Relaxed point defects in PdTa2S6 (C2/m)

Each is one defect in a periodic cell, named by the atoms that it adds and removes. Nearby atoms may have rearranged, and its site needn't be the most stable one. Unless it was free, the lattice is the bulk crystal's, which may come from another functional.

One S vacancy (Pd6S35Ta12, charge +2), relaxed in r2SCAN+rVV10:
53
Lattice="0 -9.8355 0 -4.3476 0 8.9963 -7.5454 0 -9.0137" pbc="T T T"
Pd -7.531 0 -8.903
S -8.538 -6.503 -6.916
S -8.54 -3.331 -6.914
S -8.547 -0.001 -6.786
Ta -6.837 -8.079 -6.425
Ta -6.63 -4.919 -6.404
Ta -6.832 -1.764 -6.433
S -5.543 -6.619 -4.943
S -5.541 -3.222 -4.946
S -7.953 -4.922 -4.15
S -7.849 -1.568 -4.154
S -7.865 -8.268 -4.143
Ta -6.837 -6.559 -2.639
Ta -6.84 -3.303 -2.639
Ta -6.914 -0.019 -2.53
S -5.065 -8.237 -2.211
S -5.025 -4.913 -2.214
S -5.063 -1.6 -2.225
S -2.046 -6.568 -1.194
S -7.979 -4.924 -1.17
S -2.037 -3.293 -1.188
S -7.995 -8.181 -1.103
S -7.997 -1.666 -1.104
S -1.966 -0.014 -1.112
Pd -5.926 -8.188 -0.01
Pd -5.934 -4.915 -0.04
Pd -5.923 -1.64 -0.018
S -3.899 -8.18 1.127
S -9.893 -6.561 1.115
S -3.914 -4.899 1.107
S -9.881 -3.28 1.116
S -3.899 -1.616 1.122
S -9.879 -9.832 1.45
S -6.808 -4.916 2.127
S -6.799 -1.638 2.143
S -6.801 -8.192 2.15
Ta -4.984 -9.813 2.648
Ta -4.991 -6.538 2.637
Ta -4.99 -3.256 2.635
S -3.861 -8.194 4.14
S -3.865 -4.914 4.117
S -3.859 -1.634 4.136
S -6.391 -6.557 4.822
S -6.39 -3.27 4.823
S -6.397 -9.833 4.851
Ta -5.265 -8.207 6.329
Ta -5.275 -4.932 6.302
Ta -5.261 -1.654 6.329
S -3.456 -6.551 6.811
S -3.453 -3.28 6.815
S -3.452 -9.831 6.917
Pd -4.369 -6.562 8.957
Pd -4.363 -3.275 8.962

One Pd vacancy (Pd5S36Ta12, charge -2), relaxed in r2SCAN+rVV10:
53
Lattice="0 -9.8355 0 -4.3476 0 8.9963 -7.5454 0 -9.0137" pbc="T T T"
Pd -7.544 -3.29 -9.013
S -8.445 -6.556 -6.863
S -8.448 -3.282 -6.858
S -8.455 -0.003 -6.758
Ta -6.653 -8.242 -6.384
Ta -6.638 -4.901 -6.362
Ta -6.661 -1.564 -6.383
S -5.523 -6.571 -4.882
S -5.527 -3.27 -4.877
S -5.533 -0.004 -4.824
S -8.005 -8.197 -4.129
S -8.008 -4.922 -4.141
S -8.007 -1.644 -4.128
Ta -6.88 -6.577 -2.656
Ta -6.882 -3.289 -2.654
Ta -6.906 -0.015 -2.645
S -5.07 -8.204 -2.185
S -5.063 -4.924 -2.184
S -5.076 -1.644 -2.18
S -2.014 -6.587 -1.161
S -7.982 -4.932 -1.151
S -2.013 -3.284 -1.156
S -2.064 -0.019 -1.246
S -7.987 -8.2 -1.135
S -7.996 -1.663 -1.138
Pd -5.94 -8.186 -0.013
Pd -5.946 -4.917 -0.011
Pd -5.951 -1.651 -0.01
S -3.896 -8.173 1.116
S -9.877 -6.554 1.134
S -3.911 -4.904 1.129
S -9.875 -3.251 1.139
S -3.905 -1.636 1.112
S -9.823 -9.819 1.225
S -6.816 -8.191 2.158
S -6.829 -4.91 2.162
S -6.821 -1.631 2.164
Ta -4.986 -9.821 2.622
Ta -5.01 -6.548 2.632
Ta -5.011 -3.259 2.633
S -3.884 -8.191 4.105
S -3.884 -4.915 4.119
S -3.885 -1.638 4.106
S -6.357 -9.832 4.803
S -6.364 -6.566 4.855
S -6.366 -3.265 4.861
Ta -5.252 -4.937 6.34
Ta -5.229 -8.274 6.36
Ta -5.236 -1.596 6.362
S -3.435 -9.831 6.735
S -3.441 -6.554 6.836
S -3.444 -3.279 6.841
Pd -4.346 -6.547 8.991

One Pd vacancy (Pd5S36Ta12, charge -1, atomic moments summing to 0.7 μB), relaxed in r2SCAN+rVV10:
53
Lattice="0 -9.8355 0 -4.3476 0 8.9963 -7.5454 0 -9.0137" pbc="T T T"
S -8.448 -6.552 -6.86
S -8.445 -3.278 -6.858
S -8.453 0 -6.787
Ta -6.65 -8.225 -6.383
Ta -6.63 -4.909 -6.362
Ta -6.648 -1.597 -6.381
S -5.516 -6.57 -4.881
S -5.515 -3.277 -4.878
S -5.519 -0.006 -4.858
S -8.008 -8.205 -4.141
S -8.005 -4.923 -4.145
S -8.004 -1.642 -4.139
Ta -6.876 -6.577 -2.661
Ta -6.878 -3.293 -2.66
Ta -6.888 -0.018 -2.657
S -5.063 -8.205 -2.182
S -5.061 -4.928 -2.183
S -5.064 -1.645 -2.181
S -2.024 -6.572 -1.157
S -7.979 -4.934 -1.155
S -2.014 -3.279 -1.15
S -7.982 -8.208 -1.147
S -7.986 -1.66 -1.149
S -1.937 -0.007 -1.141
Pd -5.943 -8.189 -0.012
Pd -0.003 -6.54 -0.005
Pd -5.945 -4.918 -0.011
Pd -11.887 -3.295 -0.017
Pd -5.947 -1.648 -0.012
S -9.954 -9.829 1.119
S -3.905 -8.177 1.127
S -9.876 -6.557 1.129
S -3.912 -4.902 1.133
S -9.866 -3.264 1.136
S -3.909 -1.628 1.124
S -6.827 -8.192 2.158
S -6.83 -4.908 2.161
S -6.827 -1.631 2.159
Ta -5.003 -9.818 2.635
Ta -5.013 -6.543 2.637
Ta -5.015 -3.26 2.639
S -3.887 -8.194 4.117
S -3.886 -4.914 4.123
S -3.883 -1.631 4.119
S -6.371 -9.831 4.836
S -6.376 -6.559 4.856
S -6.374 -3.266 4.86
Ta -5.261 -4.927 6.34
Ta -5.242 -8.239 6.359
Ta -5.24 -1.611 6.361
S -3.446 -6.558 6.836
S -3.443 -3.284 6.838
S -3.438 -0.001 6.765

One Ta vacancy (Pd6S36Ta11, charge -3), relaxed in r2SCAN+rVV10:
53
Lattice="0 -9.8355 0 -4.3476 0 8.9963 -7.5454 0 -9.0137" pbc="T T T"
S -8.424 -9.818 -6.872
S -8.396 -6.535 -6.82
S -8.393 -3.268 -6.818
Ta -6.584 -8.216 -6.325
Ta -6.583 -4.913 -6.339
Ta -6.586 -1.605 -6.331
S -5.455 -9.834 -4.921
S -5.424 -6.566 -4.879
S -5.435 -3.248 -4.876
S -8.045 -8.119 -4.239
S -7.957 -4.922 -4.17
S -8.081 -1.715 -4.242
Ta -6.828 -6.676 -2.675
Ta -6.859 -3.16 -2.683
S -5.081 -4.906 -2.195
S -4.929 -8.014 -2.083
S -4.983 -1.797 -2.088
S -7.907 -8.173 -1.19
S -7.938 -4.927 -1.212
S -7.96 -1.67 -1.191
S -2.08 -0.013 -1.176
S -2.033 -6.562 -1.128
S -2.032 -3.292 -1.132
Pd -5.92 -8.144 -0.003
Pd -11.883 -6.521 -0.01
Pd -5.944 -4.927 -0.019
Pd -11.883 -3.303 -0.012
Pd -5.96 -1.689 -0.006
S -9.915 -9.829 1.074
S -9.851 -6.552 1.139
S -9.848 -3.259 1.131
S -3.897 -8.194 1.191
S -3.925 -4.909 1.161
S -3.928 -1.625 1.166
S -6.876 -4.919 2.144
S -6.885 -8.203 2.158
S -6.892 -1.633 2.163
Ta -5.084 -9.824 2.623
Ta -5.071 -6.557 2.627
Ta -5.079 -3.258 2.624
S -3.957 -8.198 4.124
S -3.944 -4.917 4.116
S -3.954 -1.638 4.114
S -6.406 -6.556 4.874
S -6.407 -3.279 4.875
S -6.408 -0.002 4.868
Ta -5.283 -8.211 6.36
Ta -5.276 -4.931 6.36
Ta -5.277 -1.648 6.359
S -3.459 -6.566 6.815
S -3.46 -3.28 6.814
S -3.459 -0.004 6.794
Pd -4.377 -9.834 8.952

One Ta vacancy (Pd6S36Ta11, charge -2, atomic moments summing to 0.7 μB), relaxed in r2SCAN+rVV10:
53
Lattice="0 -9.8355 0 -4.3476 0 8.9963 -7.5454 0 -9.0137" pbc="T T T"
Pd -7.526 -3.271 -8.988
S -8.409 -9.817 -6.87
S -8.397 -6.534 -6.814
S -8.392 -3.263 -6.79
Ta -6.568 -8.216 -6.326
Ta -6.585 -4.914 -6.343
Ta -6.561 -1.597 -6.325
S -5.417 -9.829 -4.932
S -5.433 -6.557 -4.874
S -5.434 -3.262 -4.872
S -8.042 -8.145 -4.229
S -7.977 -4.923 -4.174
S -8.061 -1.677 -4.21
Ta -6.878 -6.671 -2.692
Ta -6.893 -3.178 -2.703
S -4.93 -7.928 -2.089
S -5.04 -4.919 -2.15
S -4.962 -1.891 -2.103
S -7.944 -8.173 -1.198
S -7.939 -4.929 -1.194
S -7.986 -1.677 -1.206
S -2.083 -0.013 -1.181
S -2.022 -6.569 -1.122
S -2.016 -3.292 -1.115
Pd -5.938 -8.144 -0.026
Pd -11.879 -6.539 -0.003
Pd -5.939 -4.92 -0.002
Pd -5.968 -1.683 -0.042
S -9.913 -9.827 1.065
S -9.847 -6.549 1.138
S -9.837 -3.251 1.138
S -3.945 -1.628 1.145
S -3.919 -8.189 1.165
S -3.917 -4.907 1.172
S -6.885 -8.201 2.142
S -6.891 -1.632 2.134
S -6.876 -4.918 2.154
Ta -5.082 -9.822 2.615
Ta -5.068 -6.552 2.631
Ta -5.077 -3.262 2.627
S -3.951 -8.201 4.116
S -3.943 -4.917 4.126
S -3.954 -1.64 4.11
S -6.406 -6.558 4.874
S -6.409 -3.28 4.879
S -6.41 -0.003 4.859
Ta -5.281 -8.216 6.354
Ta -5.279 -4.933 6.365
Ta -5.281 -1.646 6.357
S -3.46 -6.568 6.824
S -3.464 -3.284 6.836
S -3.46 -0.007 6.789
Pd -4.377 -0.001 8.949

One interstitial S atom (Pd6S37Ta12, charge -2), loosely relaxed in r2SCAN+rVV10:
55
Lattice="0 -9.8355 0 -4.3476 0 8.9963 -7.5454 0 -9.0137" pbc="T T T"
Pd -7.541 -9.811 -8.997
S -8.402 -6.548 -6.86
S -8.417 -9.814 -6.826
S -8.42 -3.256 -6.844
Ta -6.595 -8.184 -6.37
Ta -6.612 -4.908 -6.383
Ta -6.61 -1.63 -6.376
S -5.482 -6.545 -4.878
S -5.52 -3.263 -4.886
S -5.507 -0.004 -4.879
S -8.004 -8.174 -4.183
S -8.004 -4.93 -4.203
S -8.051 -1.636 -4.182
Ta -6.904 -6.554 -2.662
Ta -6.912 -3.284 -2.692
Ta -6.916 -0.018 -2.686
S -5.095 -8.255 -2.237
S -5.093 -4.849 -2.241
S -5.109 -1.641 -2.182
S -8.09 -4.925 -1.274
S -8.035 -8.222 -1.221
S -8.045 -1.657 -1.204
S -2.014 -6.563 -1.131
S -2.026 -3.272 -1.118
S -2.028 -0.003 -1.12
Pd -5.971 -8.534 -0.054
Pd -6.021 -4.524 -0.07
Pd -11.856 -6.565 -0.025
Pd -11.879 -3.288 -0.008
Pd -6.026 -1.632 -0.011
S -4.904 -6.5 0.244
S -9.843 -9.832 1.129
S -9.823 -6.55 1.132
S -9.841 -3.267 1.129
S -3.987 -1.645 1.154
S -3.704 -8.41 1.354
S -3.598 -4.746 1.445
S -6.807 -8.214 2.143
S -6.799 -4.87 2.149
S -6.884 -1.639 2.181
Ta -4.92 -6.55 2.673
Ta -5.044 -3.279 2.686
Ta -5.071 -0.027 2.688
S -3.909 -8.219 4.19
S -3.907 -4.908 4.216
S -3.882 -1.644 4.162
S -6.416 -6.56 4.858
S -6.409 -3.283 4.908
S -6.42 -0.013 4.907
Ta -5.274 -8.194 6.365
Ta -5.277 -4.928 6.375
Ta -5.277 -1.639 6.374
S -3.451 -6.578 6.809
S -3.46 -3.293 6.841
S -3.46 -0.018 6.851

One interstitial Pd atom (Pd7S36Ta12, charge +2), relaxed in r2SCAN+rVV10:
55
Lattice="0 -9.8355 0 -4.3476 0 8.9963 -7.5454 0 -9.0137" pbc="T T T"
S -8.442 -6.562 -6.887
S -8.469 -3.301 -6.888
S -8.468 0 -6.885
Ta -6.614 -8.184 -6.429
Ta -6.616 -4.914 -6.434
Ta -6.684 -1.63 -6.388
S -5.493 -6.566 -4.926
S -5.59 -3.297 -4.876
S -5.573 0 -4.884
S -8.011 -8.188 -4.244
S -8.002 -4.939 -4.244
S -8.053 -1.645 -4.136
Ta -6.846 -6.574 -2.682
Ta -6.904 -0.043 -2.65
Ta -6.919 -3.281 -2.649
S -5.072 -8.22 -2.215
S -5.079 -4.914 -2.209
S -5.094 -1.657 -2.202
S -7.986 -8.207 -1.185
S -2.069 -6.563 -1.153
S -8.005 -4.952 -1.19
S -2.053 -3.271 -1.185
S -2.05 -0.031 -1.18
S -8.011 -1.657 -1.145
Pd -5.949 -8.184 -0.039
Pd -5.968 -4.93 -0.037
Pd -5.959 -1.64 -0.038
S -3.912 -8.163 1.117
S -9.858 -6.553 1.08
S -3.93 -4.908 1.111
S -9.879 -3.25 1.104
S -3.908 -1.623 1.07
S -9.876 -0.01 1.108
S -6.84 -8.201 2.131
S -6.847 -4.895 2.137
S -6.826 -1.624 2.124
Ta -5.001 -9.834 2.573
Ta -5.074 -6.541 2.607
Ta -5.016 -3.237 2.574
S -3.87 -1.635 4.063
S -3.924 -8.177 4.173
S -3.914 -4.927 4.173
Pd -2.193 -6.559 4.471
S -6.333 -9.819 4.798
S -6.35 -3.281 4.807
S -6.431 -6.55 4.851
Ta -5.243 -1.651 6.314
Ta -5.311 -8.202 6.361
Ta -5.313 -4.932 6.355
S -3.459 -9.815 6.817
S -3.484 -6.555 6.814
S -3.46 -3.281 6.814
Pd -4.365 -6.558 8.969
Pd -4.369 -3.281 8.969
Pd -4.365 0 8.969

One interstitial Pd atom (Pd7S36Ta12, charge +1, atomic moments summing to 0.8 μB), loosely relaxed in r2SCAN+rVV10:
55
Lattice="0 -9.8355 0 -4.3476 0 8.9963 -7.5454 0 -9.0137" pbc="T T T"
S -8.453 -9.829 -6.877
S -8.44 -6.554 -6.862
S -8.455 -3.285 -6.884
Ta -6.608 -8.193 -6.418
Ta -6.61 -4.911 -6.42
Ta -6.656 -1.633 -6.39
S -5.487 -6.562 -4.922
S -5.543 -3.288 -4.892
S -5.531 -0.003 -4.893
S -7.976 -8.207 -4.214
S -7.989 -4.914 -4.234
S -8.023 -1.641 -4.152
Ta -6.85 -6.583 -2.688
Ta -6.887 -3.283 -2.667
Ta -6.882 -0.039 -2.664
S -5.059 -8.203 -2.197
S -5.07 -4.912 -2.218
S -5.071 -1.65 -2.195
S -7.978 -8.211 -1.184
S -2.064 -6.56 -1.161
S -8.005 -4.943 -1.208
S -2.057 -3.273 -1.177
S -8.002 -1.658 -1.168
S -2.052 -0.024 -1.171
Pd -5.95 -8.179 -0.026
Pd -5.972 -4.937 -0.049
Pd -5.963 -1.641 -0.037
S -3.917 -8.173 1.133
S -9.862 -6.556 1.086
S -3.944 -4.905 1.109
S -9.872 -3.257 1.096
S -3.922 -1.622 1.093
S -9.867 -0.007 1.102
S -6.852 -8.203 2.142
S -6.864 -4.912 2.121
S -6.852 -1.63 2.121
Ta -5.036 -9.833 2.592
Ta -5.073 -6.533 2.613
Ta -5.04 -3.241 2.589
S -3.948 -4.909 4.14
S -3.9 -1.639 4.077
S -3.935 -8.201 4.16
Pd -2.19 -6.558 4.472
S -6.38 -9.828 4.817
S -6.437 -6.553 4.847
S -6.393 -3.278 4.817
Ta -5.314 -8.204 6.345
Ta -5.316 -4.923 6.343
Ta -5.268 -1.648 6.315
S -3.47 -9.831 6.81
S -3.486 -6.562 6.791
S -3.472 -3.288 6.804
Pd -4.366 -6.558 8.97
Pd -4.366 -3.276 8.966
Pd -4.361 -0.003 8.97

One interstitial Ta atom (Pd6S36Ta13, charge +5), loosely relaxed in r2SCAN+rVV10:
55
Lattice="0 -9.8355 0 -4.3476 0 8.9963 -7.5454 0 -9.0137" pbc="T T T"
Pd -7.541 -9.823 -9.004
S -8.545 -6.555 -6.933
S -8.447 -3.276 -6.843
S -8.457 -0.013 -6.849
Ta -6.629 -8.241 -6.37
Ta -6.612 -4.832 -6.37
Ta -6.631 -1.621 -6.349
S -5.57 -6.559 -4.89
S -5.538 -9.818 -4.843
S -5.536 -3.283 -4.834
S -8.067 -8.252 -4.093
S -8.059 -4.865 -4.099
S -7.988 -1.637 -4.08
Ta -6.801 -6.549 -2.589
Ta -6.845 -3.229 -2.574
Ta -6.829 -0.045 -2.571
S -5.031 -8.206 -2.183
S -5.036 -4.92 -2.185
S -5.014 -1.647 -2.148
S -2.083 -6.587 -1.209
S -7.957 -8.192 -1.133
S -7.978 -4.917 -1.142
S -2.013 -3.307 -1.134
S -7.975 -1.636 -1.092
S -2.027 -0.039 -1.147
Pd -5.924 -8.195 -0.013
Pd -5.942 -4.922 -0.021
Pd -11.876 -3.306 -0.005
Pd -5.919 -1.65 0.001
S -3.899 -8.209 1.115
S -9.948 -6.539 1.116
S -3.921 -4.913 1.109
S -3.872 -1.645 1.108
S -9.854 -9.816 1.151
S -9.838 -3.259 1.158
S -6.832 -8.211 2.145
S -6.837 -4.894 2.143
S -6.827 -1.632 2.143
Ta -5.081 -6.566 2.555
Ta -5.018 -3.24 2.585
Ta -5.004 -0.04 2.587
S -3.818 -8.201 4.126
S -3.823 -4.913 4.128
S -3.869 -1.64 4.096
Ta -2.021 -6.557 4.167
S -6.358 -6.562 4.796
S -6.357 -3.289 4.824
S -6.35 0 4.813
Ta -5.311 -8.257 6.338
Ta -5.31 -4.932 6.334
Ta -5.254 -1.671 6.336
S -3.455 -9.819 6.835
S -3.477 -6.553 6.789
S -3.451 -3.282 6.84
Pd -4.395 -6.54 8.918

One interstitial Ta atom (Pd6S36Ta13, charge +4, atomic moments summing to 0.7 μB), loosely relaxed in r2SCAN+rVV10:
55
Lattice="0 -9.8355 0 -4.3476 0 8.9963 -7.5454 0 -9.0137" pbc="T T T"
S -8.47 -6.554 -6.894
S -8.428 -3.275 -6.848
S -8.43 -0.001 -6.841
Ta -6.589 -8.237 -6.37
Ta -6.585 -4.846 -6.371
Ta -6.614 -1.622 -6.354
S -5.543 -6.557 -4.88
S -5.512 -9.826 -4.847
S -5.519 -3.281 -4.841
S -8.049 -8.233 -4.136
S -8.05 -4.875 -4.135
S -7.986 -1.636 -4.101
Ta -6.824 -6.557 -2.608
Ta -6.854 -3.242 -2.594
Ta -6.842 -0.04 -2.595
S -5.042 -8.201 -2.19
S -5.048 -4.915 -2.191
S -5.029 -1.643 -2.153
S -2.078 -6.577 -1.192
S -7.962 -8.196 -1.145
S -7.977 -4.922 -1.149
S -2.021 -3.292 -1.136
S -7.98 -1.64 -1.11
S -2.018 -0.04 -1.128
Pd -0.049 -6.538 -0.058
Pd -11.873 -9.832 -0.003
Pd -5.929 -8.185 -0.016
Pd -5.94 -4.931 -0.02
Pd -11.875 -3.296 -0.009
Pd -5.932 -1.65 -0.004
S -9.832 -9.826 1.144
S -3.898 -8.208 1.122
S -9.916 -6.539 1.107
S -3.909 -4.908 1.117
S -9.835 -3.257 1.141
S -3.887 -1.642 1.109
S -6.827 -8.205 2.143
S -6.835 -4.906 2.142
S -6.841 -1.634 2.141
Ta -5.05 -6.558 2.576
Ta -5.037 -3.243 2.581
Ta -5.025 -0.034 2.584
Ta -2.126 -6.55 4.15
S -3.886 -1.641 4.093
S -3.869 -8.22 4.164
S -3.881 -4.889 4.156
S -6.359 -6.563 4.817
S -6.367 -3.29 4.834
S -6.362 -0.004 4.83
Ta -5.254 -1.666 6.34
Ta -5.314 -8.249 6.359
Ta -5.309 -4.92 6.354
S -3.476 -6.578 6.789
S -3.451 -3.297 6.837
S -3.453 -0.004 6.843

S in place of one Ta atom (Pd6S37Ta11, charge +1), loosely relaxed in r2SCAN+rVV10:
54
Lattice="0 -9.8355 0 -4.3476 0 8.9963 -7.5454 0 -9.0137" pbc="T T T"
Pd -7.509 -0.006 -8.958
S -8.467 -9.832 -6.81
S -8.506 -6.548 -6.839
S -8.498 -3.263 -6.841
Ta -6.695 -8.155 -6.357
Ta -6.673 -4.913 -6.366
Ta -6.678 -1.672 -6.353
S -5.463 -9.828 -4.913
S -5.497 -6.532 -4.916
S -5.492 -3.299 -4.911
S -7.951 -8.205 -4.104
S -8.025 -4.913 -4.133
S -7.931 -1.596 -4.086
S -6.602 -0.023 -3.089
Ta -6.833 -6.53 -2.659
Ta -6.859 -3.353 -2.648
S -5.077 -8.146 -2.199
S -5.018 -4.9 -2.155
S -5.129 -1.662 -2.208
S -2.06 -6.578 -1.179
S -2.057 -3.283 -1.182
S -8.039 -7.846 -1.05
S -8.059 -2.015 -1.054
S -1.971 -0.017 -1.12
S -7.99 -4.955 -1.01
Pd -5.995 -8.12 -0.03
Pd -0.047 -6.557 0.001
Pd -5.927 -4.92 0.025
Pd -0.042 -3.266 0
Pd -6.02 -1.696 -0.033
S -3.945 -8.203 1.092
S -9.927 -6.548 1.138
S -3.888 -4.9 1.137
S -9.919 -3.286 1.136
S -3.963 -1.604 1.08
S -9.815 0 1.252
S -6.839 -8.177 2.158
S -6.819 -4.915 2.185
S -6.845 -1.65 2.161
Ta -5.025 -9.82 2.626
Ta -5 -6.547 2.64
Ta -5.007 -3.257 2.638
S -3.878 -8.202 4.113
S -3.887 -4.915 4.132
S -3.879 -1.632 4.11
S -6.376 -6.561 4.842
S -6.379 -3.269 4.845
S -6.378 -9.834 4.866
Ta -5.25 -8.212 6.344
Ta -5.28 -4.933 6.335
Ta -5.246 -1.656 6.343
S -3.463 -6.546 6.844
S -3.461 -3.284 6.842
S -3.423 -9.83 6.874

S in place of one Ta atom (Pd6S37Ta11, charge -1), loosely relaxed in r2SCAN+rVV10:
54
Lattice="0 -9.8355 0 -4.3476 0 8.9963 -7.5454 0 -9.0137" pbc="T T T"
S -8.422 -9.83 -6.831
S -8.459 -6.551 -6.835
S -8.457 -3.266 -6.84
Ta -6.638 -8.16 -6.368
Ta -6.626 -1.666 -6.375
Ta -6.634 -4.914 -6.348
S -5.42 -9.834 -4.937
S -5.498 -6.538 -4.887
S -5.493 -3.296 -4.885
S -7.931 -8.225 -4.142
S -8.033 -4.915 -4.134
S -7.912 -1.592 -4.144
S -6.642 -0.031 -3.072
Ta -6.898 -6.557 -2.603
Ta -6.902 -3.306 -2.611
S -5.079 -8.158 -2.17
S -5.098 -1.657 -2.193
S -5.075 -4.91 -2.133
S -2.047 -3.288 -1.15
S -7.975 -8.083 -1.105
S -2.047 -6.567 -1.146
S -8.023 -4.919 -1.143
S -7.98 -1.737 -1.147
S -2.007 -0.014 -1.121
Pd -11.862 -9.831 0.001
Pd -5.949 -8.191 -0.007
Pd -0.016 -6.561 0.006
Pd -5.988 -4.919 0.02
Pd -0.019 -3.275 0.003
Pd -5.96 -1.632 -0.027
S -9.88 -6.545 1.128
S -3.948 -4.905 1.145
S -9.881 -3.295 1.123
S -9.825 -9.831 1.178
S -3.908 -8.191 1.168
S -3.924 -1.617 1.151
S -6.858 -8.2 2.167
S -6.875 -4.92 2.18
S -6.861 -1.637 2.15
Ta -5.044 -9.817 2.633
Ta -5.054 -6.551 2.639
Ta -5.059 -3.255 2.633
S -3.918 -8.196 4.135
S -3.928 -4.916 4.123
S -3.918 -1.641 4.126
S -6.402 -6.561 4.871
S -6.403 -3.271 4.87
S -6.395 0 4.879
Ta -5.27 -8.211 6.359
Ta -5.281 -4.93 6.351
Ta -5.266 -1.649 6.358
S -3.462 -6.56 6.835
S -3.463 -3.285 6.835
S -3.439 -0.001 6.835

Pd in place of one S atom (Pd7S35Ta12, charge +2), loosely relaxed in r2SCAN+rVV10:
54
Lattice="0 -9.8355 0 -4.3476 0 8.9963 -7.5454 0 -9.0137" pbc="T T T"
Pd -7.492 -9.833 -8.909
S -8.475 -6.527 -6.87
S -8.488 -3.325 -6.876
S -8.457 0 -6.78
Ta -6.716 -8.114 -6.385
Ta -6.602 -4.921 -6.398
Ta -6.729 -1.731 -6.407
Pd -4.739 -0.103 -5.19
S -5.481 -6.594 -4.914
S -5.488 -3.243 -4.922
S -7.873 -8.238 -4.151
S -7.93 -4.92 -4.156
S -7.863 -1.592 -4.163
Ta -6.817 -6.557 -2.647
Ta -6.82 -3.296 -2.649
Ta -6.886 -0.011 -2.601
S -5.034 -1.594 -2.26
S -5.034 -8.232 -2.236
S -5.004 -4.907 -2.184
S -2.056 -6.569 -1.152
S -7.952 -4.918 -1.168
S -2.055 -3.289 -1.157
S -7.965 -8.188 -1.138
S -7.971 -1.652 -1.144
S -1.946 -0.014 -1.07
Pd -5.905 -8.197 -0.027
Pd -0.018 -6.603 -0.015
Pd -5.918 -4.908 -0.021
Pd -0.022 -3.24 -0.018
Pd -5.91 -1.613 -0.039
S -3.897 -8.173 1.15
S -9.872 -6.567 1.104
S -3.901 -4.893 1.145
S -9.873 -3.279 1.094
S -3.904 -1.613 1.141
S -9.709 -9.833 1.485
S -6.804 -8.186 2.126
S -6.819 -4.915 2.135
S -6.807 -1.635 2.118
Ta -5.006 -3.259 2.649
Ta -5.002 -9.806 2.651
Ta -5.004 -6.527 2.653
S -3.889 -4.911 4.143
S -3.909 -8.201 4.164
S -3.903 -1.624 4.153
S -6.511 -9.832 4.84
S -6.424 -6.547 4.841
S -6.422 -3.277 4.84
Ta -5.307 -8.193 6.345
Ta -5.301 -4.931 6.33
Ta -5.296 -1.669 6.342
S -3.484 -6.558 6.819
S -3.48 -3.27 6.819
S -3.486 -9.827 6.883

Pd in place of one Ta atom (Pd7S36Ta11, charge -1), relaxed in r2SCAN+rVV10:
54
Lattice="0 -9.8355 0 -4.3476 0 8.9963 -7.5454 0 -9.0137" pbc="T T T"
Pd -7.551 -6.561 -8.994
Pd -7.541 -3.259 -8.983
S -8.395 -9.818 -6.875
S -8.403 -6.542 -6.803
S -8.396 -3.257 -6.785
Ta -6.552 -8.228 -6.399
Ta -6.583 -4.915 -6.355
Ta -6.552 -1.602 -6.393
S -5.284 -9.828 -5.111
S -5.455 -6.56 -4.883
S -5.444 -3.267 -4.883
S -7.949 -8.244 -4.165
S -7.974 -4.91 -4.179
S -7.937 -1.567 -4.144
Ta -6.861 -6.593 -2.683
Ta -6.857 -3.267 -2.689
Pd -6.939 -9.83 -2.531
S -5.051 -4.915 -2.176
S -5.114 -8.204 -2.126
S -5.116 -1.619 -2.145
S -7.984 -4.923 -1.198
S -2.098 -0.012 -1.183
S -8 -8.115 -1.132
S -2.044 -6.572 -1.126
S -2.032 -3.29 -1.114
S -7.986 -1.715 -1.14
Pd -5.973 -8.158 0.03
Pd -5.968 -4.919 -0.016
Pd -5.965 -1.673 0.021
S -9.904 0.001 1.006
S -9.845 -6.547 1.106
S -9.83 -3.271 1.117
S -3.931 -8.192 1.169
S -3.949 -4.909 1.153
S -3.929 -1.627 1.168
S -6.877 -8.197 2.191
S -6.874 -4.916 2.151
S -6.873 -1.641 2.18
Ta -5.061 -9.826 2.645
Ta -5.066 -6.553 2.646
Ta -5.065 -3.262 2.647
S -3.931 -8.196 4.132
S -3.936 -4.921 4.133
S -3.93 -1.646 4.134
S -6.413 -6.557 4.881
S -6.414 -3.283 4.887
S -6.407 -0.005 4.861
Ta -5.291 -8.219 6.354
Ta -5.283 -4.933 6.371
Ta -5.289 -1.645 6.359
S -3.473 -6.57 6.839
S -3.472 -3.285 6.85
S -3.467 -0.008 6.78
Pd -4.38 -0.003 8.932

Ta in place of one S atom (Pd6S35Ta13, charge +1), loosely relaxed in r2SCAN+rVV10:
54
Lattice="0 -9.8355 0 -4.3476 0 8.9963 -7.5454 0 -9.0137" pbc="T T T"
S -8.472 -6.491 -6.907
S -8.442 -3.276 -6.858
S -8.469 -0.017 -6.837
Ta -6.695 -8.204 -6.51
Ta -6.641 -4.945 -6.415
Ta -6.66 -1.657 -6.311
S -5.303 -6.725 -4.893
S -5.496 -3.272 -4.884
Ta -5.11 -9.172 -4.417
S -7.675 -8.354 -4.225
S -7.916 -5.038 -4.166
S -8.047 -1.705 -4.113
Ta -6.79 -6.631 -2.659
Ta -6.874 -3.384 -2.651
Ta -7.011 -0.158 -2.561
S -5.099 -1.622 -2.277
S -4.931 -8.203 -2.187
S -5.015 -4.936 -2.171
S -7.998 -8.245 -1.163
S -2.098 -6.534 -1.19
S -7.96 -5.041 -1.177
S -2.073 -3.271 -1.158
S -1.973 -9.818 -1.098
S -8.015 -1.86 -1.081
Pd -0.059 -6.525 -0.065
Pd -5.948 -8.319 -0.034
Pd -5.936 -4.936 -0.02
Pd -0.032 -3.253 -0.015
Pd -5.949 -1.648 -0.034
Pd -11.834 -0.033 0.021
S -9.901 -6.524 1.036
S -3.944 -8.175 1.143
S -3.915 -4.871 1.134
S -9.905 -3.269 1.132
S -3.937 -1.586 1.141
S -9.751 -0.037 1.311
S -6.861 -8.158 2.105
S -6.851 -4.9 2.13
S -6.864 -1.633 2.109
Ta -5.084 -9.787 2.63
Ta -5.033 -6.495 2.623
Ta -5.05 -3.234 2.627
S -3.966 -8.191 4.14
S -3.917 -4.877 4.114
S -3.988 -1.582 4.143
S -6.67 -9.768 4.808
S -6.418 -6.509 4.823
S -6.451 -3.257 4.84
Ta -5.326 -8.151 6.335
Ta -5.307 -4.901 6.322
Ta -5.336 -1.65 6.342
S -3.514 -9.819 6.81
S -3.497 -6.546 6.778
S -3.502 -3.237 6.81
